Relaxed structures: P63/mmc SrIn2P2(10-12) on Cmcm BaCu4S3(010)

1 cell of SrIn2P2(10-12) on 2 of BaCu4S3(010), with [1-210] along [100]; the film is strained by +4.8% and −4.4% in the plane and +0.1% along its normal. The learned potential PET-MAD placed the film on the substrate, for up to three pairs of terminations. DFT then relaxed up to 6 Å on each side of the interface, with the rest of the substrate held and the rest of the film rigid, and the same atoms of each slab alone.

The interface (16 Ba, 64 Cu, 28 In, 28 P, 48 S and 14 Sr atoms), relaxed in r2SCAN+rVV10:
198
Lattice="3.9271 0 0 0 20.1642 0 0 0 64" pbc="T T F"
Ba 1.961 7.564 6.577
Ba 1.961 17.646 6.577
S 3.924 5.334 7.065
S 3.924 9.792 7.068
S 3.924 15.416 7.065
S 3.924 19.874 7.068
Cu 1.959 0.532 7.819
Cu 1.958 4.506 7.815
Cu 1.959 10.614 7.819
Cu 1.958 14.588 7.815
S 1.959 2.521 8.845
S 1.959 12.604 8.845
Cu 3.926 6.288 9.146
Cu 0.006 8.836 9.145
Cu 3.926 16.371 9.146
Cu 0.006 18.918 9.145
Cu 3.92 1.277 9.337
Cu 3.924 3.766 9.337
Cu 3.92 11.359 9.337
Cu 3.924 13.848 9.337
S 1.964 7.561 9.915
S 1.964 17.643 9.915
Cu 1.962 5.28 10.559
Cu 1.963 9.84 10.563
Cu 1.962 15.362 10.559
Cu 1.963 19.922 10.563
S 0 0.512 11.442
S 0 4.529 11.442
S 0 10.595 11.442
S 0 14.611 11.442
Ba 0 7.562 12.815
Ba 0 17.644 12.815
Ba 1.964 2.521 12.911
Ba 1.964 12.603 12.911
S 1.964 5.554 14.284
S 1.964 9.57 14.284
S 1.964 15.636 14.284
S 1.964 19.652 14.284
Cu 0 0.223 15.103
Cu 0 4.819 15.103
Cu 0 10.305 15.103
Cu 0 14.901 15.103
S 0 2.521 15.604
S 0 12.603 15.604
Cu 1.964 6.32 16.407
Cu 1.964 8.803 16.407
Cu 1.964 16.402 16.407
Cu 1.964 18.885 16.407
Cu 1.964 1.279 16.454
Cu 1.964 3.762 16.454
Cu 1.964 11.361 16.454
Cu 1.964 13.844 16.454
S 0 7.562 17.257
S 0 17.644 17.257
Cu 0 5.264 17.758
Cu 0 9.86 17.758
Cu 0 15.346 17.758
Cu 0 19.942 17.758
S 1.964 0.512 18.577
S 1.964 4.529 18.577
S 1.964 10.595 18.577
S 1.964 14.611 18.577
Ba 0 2.521 20.046
Ba 1.964 7.562 19.95
Ba 0 12.603 20.046
Ba 1.964 17.644 19.95
S 0 5.554 21.419
S 0 9.57 21.419
S 0 15.636 21.419
S 0 19.652 21.419
Cu 1.964 0.223 22.238
Cu 1.964 4.819 22.238
Cu 1.964 10.305 22.238
Cu 1.964 14.901 22.238
S 1.964 2.521 22.739
S 1.964 12.603 22.739
Cu 0 6.32 23.542
Cu 0 8.803 23.542
Cu 0 16.402 23.542
Cu 0 18.885 23.542
Cu 0 1.279 23.589
Cu 0 3.762 23.589
Cu 0 11.361 23.589
Cu 0 13.844 23.589
S 1.964 7.562 24.392
S 1.964 17.644 24.392
Cu 1.964 5.264 24.893
Cu 1.964 9.86 24.893
Cu 1.964 15.346 24.893
Cu 1.964 19.942 24.893
S 0 0.512 25.712
S 0 4.529 25.712
S 0 10.595 25.712
S 0 14.611 25.712
Ba 0 7.562 27.085
Ba 0 17.644 27.085
Ba 1.964 2.521 27.181
Ba 1.964 12.603 27.181
S 1.964 5.554 28.554
S 1.964 9.57 28.554
S 1.964 15.636 28.554
S 1.964 19.652 28.554
Cu 0 4.724 29.249
Cu 3.924 0.22 29.441
Cu 0 10.31 29.357
Cu 0 14.926 29.423
S 0.004 2.493 30.025
S 0.001 12.559 30.056
Cu 1.97 3.668 30.647
Cu 1.97 18.83 30.639
Cu 1.968 6.26 30.677
Cu 1.964 13.786 30.684
Cu 1.966 16.322 30.709
Cu 1.966 8.842 30.767
Cu 1.964 11.275 30.826
Cu 1.944 1.177 30.897
S 0.003 7.601 30.962
S 0.005 17.74 31.265
Cu 0.001 15.794 32.327
Cu 0.006 19.762 32.258
S 1.967 4.898 32.536
Cu 0.003 6.12 32.743
S 1.965 10.051 32.844
S 1.965 14.82 32.762
S 1.97 0.47 33.055
Cu 0.002 8.642 33.083
Ba 0.001 12.481 33.292
Ba 0.004 2.844 33.574
P 0 7.038 34.775
In 1.963 15.666 35.576
P 0 17.286 35.704
Sr 1.963 19.696 35.929
In 1.964 6.235 36.186
Sr 3.925 9.635 36.161
In 1.962 12.883 36.247
P 0 1.858 36.56
In 1.963 3.462 37.2
P 3.926 12.425 37.795
P 1.962 8.239 37.996
In 0 17.197 38.365
P 1.964 18.742 39.041
Sr 0 0.963 39.43
In 3.924 14.558 39.414
Sr 1.962 10.978 39.529
In 3.926 7.588 39.568
P 1.963 3.37 39.849
In 3.926 4.929 40.56
P 1.96 13.87 40.947
P 3.926 9.595 41.309
In 1.967 18.533 41.696
P 0.004 20.134 42.39
In 1.96 15.905 42.688
Sr 1.965 2.337 42.782
Sr 3.924 12.423 42.786
In 1.965 8.935 42.871
P 0 4.707 43.176
In 1.962 6.307 43.867
P 3.924 15.248 44.254
P 1.963 10.973 44.616
In 0.004 19.911 45.003
P 1.967 1.348 45.697
In 3.923 17.283 45.995
Sr 0.002 3.715 46.089
Sr 1.961 13.801 46.093
In 0.001 10.313 46.178
P 1.963 6.085 46.483
In 3.926 7.685 47.173
P 1.96 16.626 47.561
P 3.926 12.351 47.923
In 1.967 1.125 48.309
P 0.004 2.726 49.003
In 1.96 18.661 49.301
Sr 1.965 5.093 49.396
Sr 3.924 15.18 49.4
In 1.965 11.691 49.485
P 0 7.463 49.789
In 1.962 9.063 50.48
P 3.924 18.004 50.868
P 1.963 13.729 51.23
In 0.004 2.503 51.616
P 1.966 4.067 52.319
In 0.002 20.025 52.62
Sr 3.926 6.41 52.737
Sr 1.961 16.588 52.745
In 0.001 13.161 52.84
P 1.961 8.892 53.076
In 3.924 10.469 53.726
P 1.967 19.398 54.156
P 3.925 15.137 54.515
In 1.96 4.047 55.085
P 3.926 5.659 55.645
In 1.968 1.32 56.031
Sr 1.961 7.879 56.033
Sr 0.006 18.089 56.084
In 1.966 14.983 56.3
P 3.92 10.303 56.389
In 1.953 12.004 56.511
P 0.003 0.558 57.427

The strained slab of P63/mmc SrIn2P2(10-12) alone (28 In, 28 P and 14 Sr atoms), relaxed in r2SCAN+rVV10:
70
Lattice="3.9271 0 0 0 20.1642 0 0 0 35.84" pbc="T T F"
P 3.927 6.576 6.608
P 3.926 17.394 7.562
In 1.962 15.78 7.657
Sr 1.963 19.776 7.947
In 1.963 6.137 8.026
Sr 3.923 9.231 8.002
In 1.962 12.954 7.986
P 3.926 1.818 8.375
In 1.962 3.337 8.974
P 3.926 12.352 9.496
P 1.961 8.187 9.901
In 3.926 17.183 10.252
P 1.963 18.735 10.903
In 3.923 14.479 11.195
Sr 3.926 1.011 11.299
Sr 1.962 10.951 11.318
In 3.925 7.572 11.462
P 1.962 3.387 11.669
In 3.925 4.928 12.399
P 1.959 13.868 12.787
P 3.926 9.594 13.149
In 1.967 18.532 13.535
P 0.003 20.133 14.229
In 1.959 15.903 14.527
Sr 1.965 2.336 14.622
Sr 3.924 12.422 14.626
In 1.964 8.934 14.711
P 3.926 4.706 15.015
In 1.962 6.306 15.706
P 3.923 15.246 16.094
P 1.962 10.972 16.456
In 0.003 19.91 16.842
P 1.966 1.347 17.536
In 3.923 17.281 17.834
Sr 0.001 3.714 17.929
Sr 1.96 13.8 17.933
In 0.001 10.312 18.017
P 1.963 6.084 18.322
In 3.925 7.684 19.013
P 1.959 16.625 19.401
P 3.926 12.35 19.762
In 1.967 1.123 20.149
P 0.003 2.725 20.843
In 1.959 18.66 21.141
Sr 1.965 5.092 21.235
Sr 3.924 15.178 21.239
In 1.964 11.69 21.324
P 3.926 7.462 21.629
In 1.962 9.062 22.32
P 3.923 18.003 22.707
P 1.962 13.728 23.069
In 0.003 2.502 23.456
P 1.965 4.066 24.158
In 0.002 20.024 24.459
Sr 3.925 6.409 24.576
Sr 1.961 16.587 24.584
In 0 13.159 24.68
P 1.96 8.891 24.915
In 3.923 10.468 25.565
P 1.966 19.397 25.995
P 3.925 15.136 26.355
In 1.959 4.046 26.924
P 3.925 5.658 27.484
In 1.968 1.318 27.87
Sr 1.96 7.878 27.872
Sr 0.006 18.088 27.924
In 1.965 14.982 28.139
P 3.919 10.302 28.228
In 1.953 12.003 28.35
P 0.003 0.557 29.266

The interface (16 Ba, 64 Cu, 28 In, 28 P, 48 S and 14 Sr atoms), relaxed in r2SCAN+rVV10:
198
Lattice="3.9271 0 0 0 20.1642 0 0 0 64.8" pbc="T T F"
Ba 1.961 7.564 6.641
Ba 1.961 17.646 6.641
S 3.924 5.334 7.13
S 3.924 9.792 7.133
S 3.924 15.416 7.13
S 3.924 19.874 7.133
Cu 1.959 0.532 7.883
Cu 1.958 4.506 7.879
Cu 1.959 10.614 7.883
Cu 1.958 14.588 7.879
S 1.959 2.521 8.91
S 1.959 12.604 8.91
Cu 3.926 6.288 9.21
Cu 0.006 8.836 9.209
Cu 3.926 16.371 9.21
Cu 0.006 18.918 9.209
Cu 3.92 1.277 9.402
Cu 3.924 3.766 9.402
Cu 3.92 11.359 9.402
Cu 3.924 13.848 9.402
S 1.964 7.561 9.98
S 1.964 17.643 9.98
Cu 1.962 5.28 10.624
Cu 1.963 9.84 10.627
Cu 1.962 15.362 10.624
Cu 1.963 19.922 10.627
S 0 0.512 11.507
S 0 4.529 11.507
S 0 10.595 11.507
S 0 14.611 11.507
Ba 0 7.562 12.88
Ba 0 17.644 12.88
Ba 1.964 2.521 12.975
Ba 1.964 12.603 12.975
S 1.964 5.554 14.348
S 1.964 9.57 14.348
S 1.964 15.636 14.348
S 1.964 19.652 14.348
Cu 0 0.223 15.167
Cu 0 4.819 15.167
Cu 0 10.305 15.167
Cu 0 14.901 15.167
S 0 2.521 15.668
S 0 12.603 15.668
Cu 1.964 1.279 16.518
Cu 1.964 3.762 16.518
Cu 1.964 6.32 16.471
Cu 1.964 8.803 16.471
Cu 1.964 11.361 16.518
Cu 1.964 13.844 16.518
Cu 1.964 16.402 16.471
Cu 1.964 18.885 16.471
S 0 7.562 17.321
S 0 17.644 17.321
Cu 0 5.264 17.823
Cu 0 9.86 17.823
Cu 0 15.346 17.823
Cu 0 19.942 17.823
S 1.964 0.512 18.642
S 1.964 4.529 18.642
S 1.964 10.595 18.642
S 1.964 14.611 18.642
Ba 1.964 7.562 20.015
Ba 1.964 17.644 20.015
Ba 0 2.521 20.11
Ba 0 12.603 20.11
S 0 5.554 21.483
S 0 9.57 21.483
S 0 15.636 21.483
S 0 19.652 21.483
Cu 1.964 0.223 22.302
Cu 1.964 4.819 22.302
Cu 1.964 10.305 22.302
Cu 1.964 14.901 22.302
S 1.964 2.521 22.804
S 1.964 12.603 22.804
Cu 0 6.32 23.607
Cu 0 8.803 23.607
Cu 0 16.402 23.607
Cu 0 18.885 23.607
Cu 0 1.279 23.654
Cu 0 3.762 23.654
Cu 0 11.361 23.654
Cu 0 13.844 23.654
S 1.964 7.562 24.456
S 1.964 17.644 24.456
Cu 1.964 5.264 24.958
Cu 1.964 9.86 24.958
Cu 1.964 15.346 24.958
Cu 1.964 19.942 24.958
S 0 0.512 25.777
S 0 4.529 25.777
S 0 10.595 25.777
S 0 14.611 25.777
Ba 1.964 2.521 27.245
Ba 0 7.562 27.15
Ba 1.964 12.603 27.245
Ba 0 17.644 27.15
S 1.964 5.554 28.618
S 1.964 9.57 28.618
S 1.964 15.636 28.618
S 1.964 19.652 28.618
Cu 0.005 14.793 29.417
Cu 3.917 0.181 29.523
Cu 0.001 4.846 29.516
Cu 3.902 10.324 29.508
S 3.926 2.482 30.16
S 0.094 12.555 30.156
Cu 2.086 18.606 30.559
Cu 1.999 8.726 30.686
Cu 1.962 3.67 30.785
Cu 1.979 6.23 30.762
Cu 2.014 16.083 30.812
Cu 1.915 1.107 30.877
Cu 2.085 13.609 30.921
Cu 1.832 11.169 31.092
S 0.077 17.565 31.194
S 0.026 7.62 31.284
Cu 0.213 19.553 32.135
Cu 0.034 9.609 32.345
Cu 0.01 5.695 32.369
Cu 0.051 15.775 32.505
S 1.975 4.739 32.867
S 2.018 14.806 32.874
S 2.162 0.066 32.965
S 2.01 10.401 33.209
Ba 0.016 2.485 33.513
Ba 0.049 12.715 33.965
P 1.75 0.485 35.081
In 2.018 5.233 35.631
P 0.055 6.757 35.929
Sr 2.017 9.146 36.027
Sr 3.777 18.65 36.154
In 1.22 15.51 36.414
In 2.069 2.601 36.611
P 0.064 11.279 36.768
In 2.05 12.871 37.432
P 0.094 1.746 37.941
P 1.902 17.556 38.171
In 0.046 6.478 38.596
P 2.009 8.011 39.233
Sr 2.013 0.166 39.634
In 0.048 3.824 39.637
Sr 0.045 10.366 39.621
In 3.872 16.958 39.764
P 2.006 12.75 40.066
In 0.044 14.32 40.744
P 2.005 3.097 41.132
P 0.044 18.986 41.494
In 2.012 7.76 41.88
P 0.049 9.361 42.574
In 2.005 5.132 42.872
Sr 0.042 1.65 42.971
Sr 2.01 11.728 42.967
In 2.01 18.326 43.056
P 0.045 14.098 43.36
In 2.007 15.698 44.051
P 0.042 4.475 44.439
P 2.008 0.2 44.801
In 0.049 9.138 45.187
P 2.012 10.739 45.881
In 0.041 6.51 46.179
Sr 2.006 3.029 46.278
Sr 0.047 13.106 46.274
In 0.046 19.704 46.363
P 2.008 15.477 46.667
In 0.044 17.076 47.358
P 2.005 5.853 47.746
P 0.044 1.578 48.108
In 2.012 10.516 48.494
P 0.049 12.117 49.188
In 2.005 7.888 49.486
Sr 0.042 4.407 49.584
Sr 2.01 14.484 49.581
In 2.01 0.918 49.669
P 0.045 16.855 49.974
In 2.007 18.455 50.665
P 0.042 7.231 51.053
P 2.008 2.956 51.414
In 0.049 11.894 51.801
P 2.011 13.48 52.502
In 0.043 9.233 52.78
Sr 2.005 5.766 52.918
Sr 0.044 15.882 52.883
In 0.045 2.352 53.001
P 2.006 18.258 53.272
In 0.042 19.845 53.905
P 2.008 8.569 54.376
P 0.044 4.319 54.708
In 2.005 13.619 55.154
In 1.965 10.758 55.755
P 0.042 15.063 55.863
Sr 2.006 17.321 56.203
In 2.01 3.917 56.389
Sr 0.045 7.028 56.381
P 0.039 19.612 56.59
In 2.001 1.102 56.715
P 2.008 5.668 58.157

The strained slab of P63/mmc SrIn2P2(10-12) alone (28 In, 28 P and 14 Sr atoms), relaxed in r2SCAN+rVV10:
70
Lattice="3.9271 0 0 0 20.1642 0 0 0 38.4" pbc="T T F"
P 1.996 0.39 7.302
In 1.998 4.919 8.808
P 0.035 6.557 8.852
In 1.996 2.119 9.089
Sr 0.032 19.19 9.085
Sr 2 8.835 9.218
P 0.039 11.09 9.589
In 1.962 15.302 10.104
In 2.004 12.492 10.303
P 0.033 1.699 10.771
P 1.995 17.646 11.071
In 0.035 6.37 11.537
P 1.999 7.94 12.173
In 0.031 3.69 12.471
Sr 1.996 0.292 12.565
Sr 0.036 10.313 12.572
In 0.031 17.007 12.686
P 1.998 12.74 12.959
In 0.033 14.32 13.663
P 1.995 3.096 14.051
P 0.034 18.985 14.413
In 2.002 7.759 14.799
P 0.038 9.361 15.493
In 1.994 5.131 15.791
Sr 0.032 1.65 15.89
Sr 2 11.728 15.886
In 1.999 18.325 15.975
P 0.034 14.098 16.279
In 1.997 15.698 16.97
P 0.031 4.474 17.358
P 1.997 0.199 17.72
In 0.038 9.137 18.106
P 2.002 10.739 18.8
In 0.031 6.509 19.098
Sr 1.995 3.028 19.197
Sr 0.036 13.106 19.193
In 0.036 19.703 19.282
P 1.998 15.476 19.586
In 0.033 17.076 20.277
P 1.995 5.852 20.665
P 0.034 1.577 21.027
In 2.002 10.515 21.413
P 0.038 12.117 22.107
In 1.994 7.887 22.405
Sr 0.032 4.406 22.504
Sr 2 14.484 22.5
In 1.999 0.917 22.588
P 0.034 16.854 22.893
In 1.997 18.454 23.584
P 0.031 7.23 23.972
P 1.997 2.955 24.334
In 0.038 11.893 24.72
P 2.001 13.479 25.421
In 0.033 9.232 25.699
Sr 1.995 5.765 25.837
Sr 0.033 15.881 25.802
In 0.035 2.352 25.92
P 1.996 18.258 26.191
In 0.032 19.844 26.825
P 1.997 8.568 27.295
P 0.033 4.318 27.627
In 1.995 13.618 28.073
In 1.954 10.757 28.674
P 0.031 15.062 28.782
Sr 1.995 17.32 29.122
In 1.999 3.916 29.308
Sr 0.035 7.027 29.3
P 0.028 19.611 29.509
In 1.99 1.101 29.634
P 1.997 5.668 31.076
